Relaxed structures: Sr2Zn5Sn3

One point defect at a time was put into Sr2Zn5Sn3: Sn-on-Zn antisite (next to 2 Sn and 2 Zn); Sr vacancy (next to 4 Sn and 12 Zn); Sn vacancy (site 2 of 3). The perfect cell has 30 atoms. Its lattice was held, and the atoms relaxed.

Sr2Zn5Sn3 (P4mm), relaxed in r2SCAN:
{"group": "P4mm", "cell": {"a": 4.478, "c": 11.59}, "sites": [["Sn", "1a", 0, 0, 0.6041], ["Sn", "1b", 0.5, 0.5, 0.124], ["Sn", "1b", 0.5, 0.5, 0.8739], ["Sr", "1a", 0, 0, 0.9994], ["Sr", "1b", 0.5, 0.5, 0.4872], ["Zn", "1a", 0, 0, 0.371], ["Zn", "2c", 0, 0.5, 0.2618], ["Zn", "2c", 0, 0.5, 0.7399]]}

Sr2Zn5Sn3 (P4mm), relaxed in PBEsol:
{"group": "P4mm", "cell": {"a": 4.434, "c": 11.493}, "sites": [["Sn", "1a", 0, 0, 0.3973], ["Sn", "1b", 0.5, 0.5, 0.1257], ["Sn", "1b", 0.5, 0.5, 0.8758], ["Sr", "1a", 0, 0, 0.0007], ["Sr", "1b", 0.5, 0.5, 0.5125], ["Zn", "1a", 0, 0, 0.6291], ["Zn", "2c", 0, 0.5, 0.2608], ["Zn", "2c", 0, 0.5, 0.7371]]}

Sr2Zn5Sn3 (P4mm), relaxed in r2SCAN+D3(BJ):
{"group": "P4mm", "cell": {"a": 4.442, "c": 11.519}, "sites": [["Sn", "1a", 0, 0, 0.6037], ["Sn", "1b", 0.5, 0.5, 0.1239], ["Sn", "1b", 0.5, 0.5, 0.8743], ["Sr", "1a", 0, 0, 0.9994], ["Sr", "1b", 0.5, 0.5, 0.4873], ["Zn", "1a", 0, 0, 0.3712], ["Zn", "2c", 0, 0.5, 0.2618], ["Zn", "2c", 0, 0.5, 0.7399]]}

A neutral Sn-on-Zn antisite (next to 2 Sn and 2 Zn) in Sr2Zn5Sn3 (P4mm), 30-atom cell, relaxed in r2SCAN:
30
Lattice="4.4776 4.4776 0 -8.9552 4.4776 0 0 0 11.59" pbc="T T T"
Sn -2.239 2.239 1.392
Sn 2.235 2.407 1.402
Sn -2.235 6.548 1.402
Sn -6.716 4.478 3.01
Zn -0.052 2.318 3.055
Zn -2.158 4.398 3.08
Zn 2.158 4.557 3.08
Zn 0.052 6.637 3.055
Zn -4.478 6.716 3.074
Zn -4.336 4.447 4.331
Zn 4.336 4.508 4.331
Zn 0 4.478 4.392
Sr -2.239 2.239 5.706
Sr 2.236 2.269 5.701
Sr -2.236 6.686 5.701
Sn -8.937 4.48 7.003
Sn -4.495 4.476 7.003
Sn 0 4.478 7.05
Zn -4.478 6.716 8.548
Zn 0.005 2.225 8.573
Zn -4.483 2.252 8.573
Zn -6.716 4.478 8.569
Zn -2.265 4.479 8.573
Zn 2.266 4.476 8.573
Sn -2.239 2.239 10.102
Sn -6.703 6.711 10.104
Sn -2.252 6.722 10.104
Sr -8.933 4.497 11.503
Sr -4.499 4.458 11.503
Sr 0 4.478 11.46

A neutral Sn-on-Zn antisite (next to 2 Sn and 2 Zn) in Sr2Zn5Sn3 (P4mm), 30-atom cell, relaxed in PBEsol:
30
Lattice="4.4339 4.4339 0 -8.8679 4.4339 0 0 0 11.4931" pbc="T T T"
Sn -2.217 2.217 1.373
Sn 2.215 2.409 1.394
Sn -2.215 6.459 1.394
Zn -0.049 2.291 3.036
Sn -6.651 4.434 2.984
Zn 0.049 6.577 3.036
Zn -2.13 4.34 3.066
Zn 2.13 4.528 3.066
Zn -4.434 6.651 3.058
Zn -4.292 4.401 4.292
Zn 4.292 4.467 4.292
Zn 0 4.434 4.365
Sr -2.217 2.217 5.669
Sr 2.215 2.248 5.653
Sr -2.215 6.62 5.653
Sn -8.845 4.437 6.929
Sn -4.457 4.431 6.929
Sn 0 4.434 6.99
Zn -4.447 2.235 8.5
Zn 0.013 2.199 8.5
Zn -6.651 4.434 8.497
Zn -2.251 4.44 8.493
Zn 2.251 4.428 8.493
Zn -4.434 6.651 8.467
Sn -2.217 2.217 10.012
Sn -6.631 6.648 10.025
Sn -2.237 6.654 10.025
Sr 0 4.434 11.349
Sr -4.465 4.411 11.413
Sr -8.836 4.457 11.413

A neutral Sn-on-Zn antisite (next to 2 Sn and 2 Zn) in Sr2Zn5Sn3 (P4mm), 30-atom cell, relaxed in r2SCAN+D3(BJ):
30
Lattice="4.4416 4.4416 0 -8.8833 4.4416 0 0 0 11.5194" pbc="T T T"
Sn -2.221 2.221 1.384
Sn 2.218 2.389 1.389
Sn -2.218 6.495 1.389
Zn -0.048 2.298 3.035
Sn -6.662 4.442 2.996
Zn 0.048 6.585 3.035
Zn -2.14 4.365 3.06
Zn 2.14 4.518 3.06
Zn -4.442 6.662 3.054
Zn -4.3 4.411 4.306
Zn 4.3 4.472 4.306
Zn 0 4.442 4.368
Sr -2.221 2.221 5.671
Sr 2.218 2.25 5.667
Sr -2.218 6.633 5.667
Sn -8.865 4.444 6.954
Sn -4.46 4.439 6.954
Sn 0 4.442 7.002
Zn -4.446 2.235 8.521
Zn 0.005 2.207 8.521
Zn -6.662 4.442 8.516
Zn -2.248 4.442 8.52
Zn 2.248 4.441 8.52
Zn -4.442 6.662 8.495
Sn -2.221 2.221 10.045
Sn -6.648 6.657 10.045
Sn -2.235 6.668 10.045
Sr -4.466 4.422 11.44
Sr 0 4.442 11.396
Sr -8.859 4.461 11.44

A neutral Sr vacancy (next to 4 Sn and 12 Zn) in Sr2Zn5Sn3 (P4mm), 30-atom cell, relaxed in r2SCAN:
{"group": "Cmm2", "cell": {"a": 6.332, "b": 18.997, "c": 11.59}, "sites": [["Sn", "2a", 0, 0, 0.6021], ["Sn", "2b", 0, 0.5, 0.1381], ["Sn", "2b", 0, 0.5, 0.8837], ["Sn", "4e", 0, 0.1662, 0.8691], ["Sn", "4e", 0, 0.1694, 0.1178], ["Sn", "4e", 0, 0.3382, 0.603], ["Sr", "2a", 0, 0, 0.0045], ["Sr", "4e", 0, 0.1664, 0.4922], ["Sr", "4e", 0, 0.3338, 0.9957], ["Zn", "2a", 0, 0, 0.3734], ["Zn", "4c", 0.25, 0.25, 0.2616], ["Zn", "4c", 0.25, 0.25, 0.7339], ["Zn", "4e", 0, 0.3346, 0.3714], ["Zn", "8f", 0.2372, 0.0867, 0.2631], ["Zn", "8f", 0.2448, 0.4212, 0.7392]]}

A neutral Sr vacancy (next to 4 Sn and 12 Zn) in Sr2Zn5Sn3 (P4mm), 30-atom cell, relaxed in PBEsol:
{"group": "Cmm2", "cell": {"a": 6.271, "b": 18.812, "c": 11.493}, "sites": [["Sn", "2a", 0, 0, 0.599], ["Sn", "2b", 0, 0.5, 0.1286], ["Sn", "2b", 0, 0.5, 0.8775], ["Sn", "4e", 0, 0.1675, 0.1224], ["Sn", "4e", 0, 0.1679, 0.8727], ["Sn", "4e", 0, 0.3391, 0.6025], ["Sr", "2a", 0, 0, 0.0015], ["Sr", "4e", 0, 0.1666, 0.4904], ["Sr", "4e", 0, 0.3337, 0.9974], ["Zn", "2a", 0, 0, 0.3709], ["Zn", "4c", 0.25, 0.25, 0.2627], ["Zn", "4c", 0.25, 0.25, 0.733], ["Zn", "4e", 0, 0.3335, 0.3718], ["Zn", "8f", 0.2465, 0.0807, 0.7394], ["Zn", "8f", 0.2484, 0.0839, 0.2648]]}

A neutral Sr vacancy (next to 4 Sn and 12 Zn) in Sr2Zn5Sn3 (P4mm), 30-atom cell, relaxed in r2SCAN+D3(BJ):
{"group": "Cmm2", "cell": {"a": 6.281, "b": 18.844, "c": 11.519}, "sites": [["Sn", "2a", 0, 0, 0.6012], ["Sn", "2b", 0, 0.5, 0.1355], ["Sn", "2b", 0, 0.5, 0.8826], ["Sn", "4e", 0, 0.1666, 0.8701], ["Sn", "4e", 0, 0.169, 0.1187], ["Sn", "4e", 0, 0.3387, 0.6023], ["Sr", "2a", 0, 0, 0.0039], ["Sr", "4e", 0, 0.1665, 0.4915], ["Sr", "4e", 0, 0.3338, 0.9964], ["Zn", "2a", 0, 0, 0.3736], ["Zn", "4c", 0.25, 0.25, 0.2619], ["Zn", "4c", 0.25, 0.25, 0.7335], ["Zn", "4e", 0, 0.3346, 0.3717], ["Zn", "8f", 0.2395, 0.0858, 0.2633], ["Zn", "8f", 0.2467, 0.4207, 0.7394]]}

A neutral Sn vacancy (site 2 of 3) in Sr2Zn5Sn3 (P4mm), 30-atom cell, relaxed in r2SCAN:
{"group": "Cmm2", "cell": {"a": 6.332, "b": 18.997, "c": 11.59}, "sites": [["Sn", "2a", 0, 0, 0.5998], ["Sn", "2b", 0, 0.5, 0.8977], ["Sn", "4e", 0, 0.1571, 0.133], ["Sn", "4e", 0, 0.1645, 0.8706], ["Sn", "4e", 0, 0.3352, 0.6038], ["Sr", "2a", 0, 0, 0.9964], ["Sr", "2b", 0, 0.5, 0.4902], ["Sr", "4e", 0, 0.1689, 0.4883], ["Sr", "4e", 0, 0.3314, 0.0013], ["Zn", "2a", 0, 0, 0.3582], ["Zn", "4c", 0.25, 0.25, 0.2614], ["Zn", "4c", 0.25, 0.25, 0.739], ["Zn", "4e", 0, 0.3333, 0.3683], ["Zn", "8f", 0.2109, 0.427, 0.2545], ["Zn", "8f", 0.2364, 0.4229, 0.7437]]}

A neutral Sn vacancy (site 2 of 3) in Sr2Zn5Sn3 (P4mm), 30-atom cell, relaxed in PBEsol:
{"group": "Cmm2", "cell": {"a": 6.271, "b": 18.812, "c": 11.493}, "sites": [["Sn", "2a", 0, 0, 0.5996], ["Sn", "2b", 0, 0.5, 0.9076], ["Sn", "4e", 0, 0.1571, 0.1338], ["Sn", "4e", 0, 0.1637, 0.8706], ["Sn", "4e", 0, 0.3357, 0.6034], ["Sr", "2a", 0, 0, 0.9975], ["Sr", "2b", 0, 0.5, 0.4889], ["Sr", "4e", 0, 0.1692, 0.4882], ["Sr", "4e", 0, 0.33, 0.001], ["Zn", "2a", 0, 0, 0.3568], ["Zn", "4c", 0.25, 0.25, 0.262], ["Zn", "4c", 0.25, 0.25, 0.7388], ["Zn", "4e", 0, 0.3344, 0.3676], ["Zn", "8f", 0.2089, 0.4279, 0.2507], ["Zn", "8f", 0.2322, 0.4243, 0.7457]]}

A neutral Sn vacancy (site 2 of 3) in Sr2Zn5Sn3 (P4mm), 30-atom cell, relaxed in r2SCAN+D3(BJ):
{"group": "Cmm2", "cell": {"a": 6.281, "b": 18.844, "c": 11.519}, "sites": [["Sn", "2a", 0, 0, 0.5996], ["Sn", "2b", 0, 0.5, 0.9003], ["Sn", "4e", 0, 0.1572, 0.1327], ["Sn", "4e", 0, 0.1644, 0.8711], ["Sn", "4e", 0, 0.3353, 0.6035], ["Sr", "2a", 0, 0, 0.9977], ["Sr", "2b", 0, 0.5, 0.4895], ["Sr", "4e", 0, 0.1688, 0.4879], ["Sr", "4e", 0, 0.3313, 0.0019], ["Zn", "2a", 0, 0, 0.3583], ["Zn", "4c", 0.25, 0.25, 0.2615], ["Zn", "4c", 0.25, 0.25, 0.739], ["Zn", "4e", 0, 0.3337, 0.3683], ["Zn", "8f", 0.2107, 0.4272, 0.2531], ["Zn", "8f", 0.2356, 0.4231, 0.7442]]}
